Relaxed crystal structures

LaCo2Zn2 (I4/mmm), relaxed in r2SCAN:
{"group": "I4/mmm", "cell": {"a": 4.152, "c": 9.987}, "sites": [["La", "2a", 0, 0, 0], ["Zn", "4d", 0, 0.5, 0.25], ["Co", "4e", 0, 0, 0.3891]]}

YCo2As2 (I4/mmm), relaxed in r2SCAN:
{"group": "I4/mmm", "cell": {"a": 3.988, "c": 9.866}, "sites": [["Y", "2a", 0, 0, 0], ["Co", "4d", 0, 0.5, 0.25], ["As", "4e", 0, 0, 0.368]]}

LaCo2Al2 (I4/mmm), relaxed in r2SCAN:
{"group": "I4/mmm", "cell": {"a": 4.122, "c": 10.291}, "sites": [["La", "2a", 0, 0, 0], ["Al", "4d", 0, 0.5, 0.25], ["Co", "4e", 0, 0, 0.3905]]}

CaCo2Sb2 (I4/mmm), relaxed in r2SCAN:
{"group": "I4/mmm", "cell": {"a": 4.304, "c": 10.802}, "sites": [["Ca", "2a", 0, 0, 0], ["Co", "4d", 0, 0.5, 0.25], ["Sb", "4e", 0, 0, 0.3629]]}

Co3Ge2 (C2/m), relaxed in r2SCAN:
{"group": "C2/m", "cell": {"a": 11.404, "b": 2.701, "c": 4.21, "beta": 102.62}, "sites": [["Co", "2a", 0, 0, 0], ["Co", "4i", 0.2964, 0, 0.7779], ["Ge", "4i", 0.3852, 0, 0.333]]}
